Relaxed structures: Fm-3m SnF3(110) on Pn-3m Cu2O(110)

1 cell of SnF3(110) on 2 of Cu2O(110), with [1-10] along [1-10]; the film is strained by −2.3% and −2.3% in the plane and +2.4% along its normal. The learned potential PET-MAD placed the film on the substrate, for up to three pairs of terminations. DFT then relaxed up to 6 Å on each side of the interface, with the rest of the substrate held and the rest of the film rigid, and the same atoms of each slab alone.

The interface (64 Cu, 36 F, 32 O and 12 Sn atoms), relaxed in r2SCAN+rVV10:
144
Lattice="0 5.996 0 -8.4796 0 0 0 0 56" pbc="T T F"
Cu -6.662 3.002 7.594
Cu -2.422 3.002 7.594
O -8.43 3.002 8.247
O -4.191 3.002 8.247
O -6.235 0.005 8.276
O -1.995 0.005 8.276
Cu -5.117 1.411 8.405
Cu -0.877 1.411 8.405
Cu -5.115 4.595 8.409
Cu -0.875 4.595 8.409
Cu -7.337 0.005 9.723
Cu -3.097 0.005 9.723
Cu -7.556 2.997 9.91
Cu -3.316 2.997 9.91
O -8.429 0.005 11.223
O -4.189 0.005 11.223
Cu -5.24 1.518 11.266
Cu -1 1.518 11.266
O -6.327 3.004 11.29
O -2.087 3.004 11.29
Cu -5.236 4.486 11.261
Cu -0.996 4.486 11.261
Cu -7.42 0 12.745
Cu -3.18 0 12.745
Cu -7.42 2.998 12.745
Cu -3.18 2.998 12.745
O -6.36 0 14.244
O -2.12 0 14.244
Cu -5.3 1.499 14.244
Cu -1.06 1.499 14.244
O -4.24 2.998 14.244
O 0 2.998 14.244
Cu -5.3 4.497 14.244
Cu -1.06 4.497 14.244
Cu -7.42 0 15.743
Cu -3.18 0 15.743
Cu -7.42 2.998 15.743
Cu -3.18 2.998 15.743
O -4.24 0 17.242
O 0 0 17.242
Cu -5.3 1.499 17.242
Cu -1.06 1.499 17.242
O -6.36 2.998 17.242
O -2.12 2.998 17.242
Cu -5.3 4.497 17.242
Cu -1.06 4.497 17.242
Cu -7.42 0 18.741
Cu -3.18 0 18.741
Cu -7.42 2.998 18.741
Cu -3.18 2.998 18.741
O -6.36 0 20.24
O -2.12 0 20.24
Cu -5.3 1.499 20.24
Cu -1.06 1.499 20.24
O -4.24 2.998 20.24
O 0 2.998 20.24
Cu -5.3 4.497 20.24
Cu -1.06 4.497 20.24
Cu -7.42 0 21.739
Cu -3.18 0 21.739
Cu -7.42 2.998 21.739
Cu -3.18 2.998 21.739
O -4.24 0 23.238
O 0 0 23.238
Cu -5.3 1.499 23.238
Cu -1.06 1.499 23.238
O -6.36 2.998 23.238
O -2.12 2.998 23.238
Cu -5.3 4.497 23.238
Cu -1.06 4.497 23.238
Cu -7.42 0 24.737
Cu -3.18 0 24.737
Cu -7.42 2.998 24.737
Cu -3.18 2.998 24.737
O -2.071 0.027 26.184
Cu -5.287 1.473 26.243
Cu -1.039 1.537 26.225
O -8.454 3.026 26.241
O -4.219 2.969 26.242
Cu -5.292 4.463 26.227
Cu -1.021 4.524 26.214
O -6.35 5.968 26.212
Cu -3.245 5.963 27.592
Cu -7.461 0.036 27.692
Cu -7.456 2.946 27.784
Cu -3.204 3.016 27.787
O -4.421 5.887 28.971
O -0.145 0.052 29.116
Cu -5.514 1.406 29.098
Cu -1.205 1.578 29.137
Cu -5.49 4.384 29.055
Cu -1.31 4.613 29.185
O -6.51 2.908 29.305
O -2.231 3.064 29.303
Cu -3.074 0.2 30.285
Cu -7.238 5.751 30.331
F -4.374 1.52 31.115
F -5.835 5.306 31.475
F -8.224 0.714 31.9
Sn -1.728 0.363 32.329
Sn -5.516 0.867 32.962
F -3.604 5.852 33.333
F -1.771 1.905 33.551
F -1.099 4.983 33.604
F -7.487 2.511 33.903
F -6.834 5.268 33.989
F -4.908 3.448 34.678
Sn -6.77 3.721 35.226
Sn -2.247 3.697 35.21
F -0.195 3.826 35.895
F -6.434 2.33 36.601
F -6.399 5.086 36.596
F -2.169 2.086 36.898
F -2.212 5.334 36.889
F -0.226 0.586 38.306
Sn -6.426 0.709 38.322
Sn -2.184 0.707 38.32
F -4.144 0.829 38.341
F -2.159 2.088 39.738
F -2.194 5.328 39.743
F -6.451 2.336 40.031
F -6.409 5.084 40.039
F -4.466 3.584 41.448
Sn -6.424 3.705 41.462
Sn -2.186 3.707 41.464
F -8.383 3.827 41.483
F -6.434 2.33 42.885
F -6.399 5.086 42.88
F -2.169 2.086 43.181
F -2.212 5.334 43.173
F -8.329 0.686 44.175
Sn -6.015 0.736 44.565
Sn -1.772 0.703 44.556
F -3.556 0.731 45.301
F -1.353 2.292 45.761
F -1.366 5.109 45.761
F -6.56 2.446 45.919
F -6.524 5.33 46.285
F -3.797 3.72 46.398
Sn -1.984 3.696 47.209
Sn -6.195 3.704 47.506
F -0.002 3.694 47.59
F -2.373 2.21 48.336
F -2.343 5.167 48.363

The strained slab of Fm-3m SnF3(110) alone (36 F and 12 Sn atoms), relaxed in r2SCAN+rVV10:
48
Lattice="0 5.996 0 -8.4796 0 0 0 0 30.24" pbc="T T F"
F -6.654 2.152 6.675
F -6.624 5.211 6.679
F -4.29 0.71 7.421
Sn -2.071 0.699 7.538
Sn -6.276 0.689 7.824
F -8.053 0.683 8.675
F -2.412 5.233 8.94
F -2.397 2.139 8.967
F -5.647 2.103 9.246
F -5.628 5.278 9.245
F -7.815 3.702 9.658
Sn -6.063 3.694 10.452
Sn -1.837 3.701 10.473
F -4.132 3.678 10.81
F -6.495 2.323 11.821
F -6.46 5.079 11.816
F -2.23 2.079 12.117
F -2.273 5.327 12.108
F -0.287 0.579 13.526
Sn -6.487 0.702 13.542
Sn -2.245 0.7 13.539
F -4.205 0.822 13.561
F -2.22 2.081 14.957
F -2.255 5.321 14.963
F -6.512 2.329 15.25
F -6.47 5.077 15.259
F -4.527 3.577 16.668
Sn -6.485 3.698 16.681
Sn -2.247 3.7 16.683
F -8.445 3.82 16.702
F -6.495 2.323 18.105
F -6.46 5.079 18.099
F -2.23 2.079 18.401
F -2.273 5.327 18.392
F -8.39 0.679 19.395
Sn -6.076 0.729 19.785
Sn -1.833 0.696 19.776
F -3.617 0.724 20.52
F -1.414 2.285 20.98
F -1.427 5.102 20.981
F -6.621 2.439 21.138
F -6.585 5.323 21.504
F -3.858 3.713 21.618
Sn -2.045 3.689 22.428
Sn -6.256 3.697 22.726
F -0.063 3.687 22.809
F -2.434 2.203 23.555
F -2.404 5.16 23.582
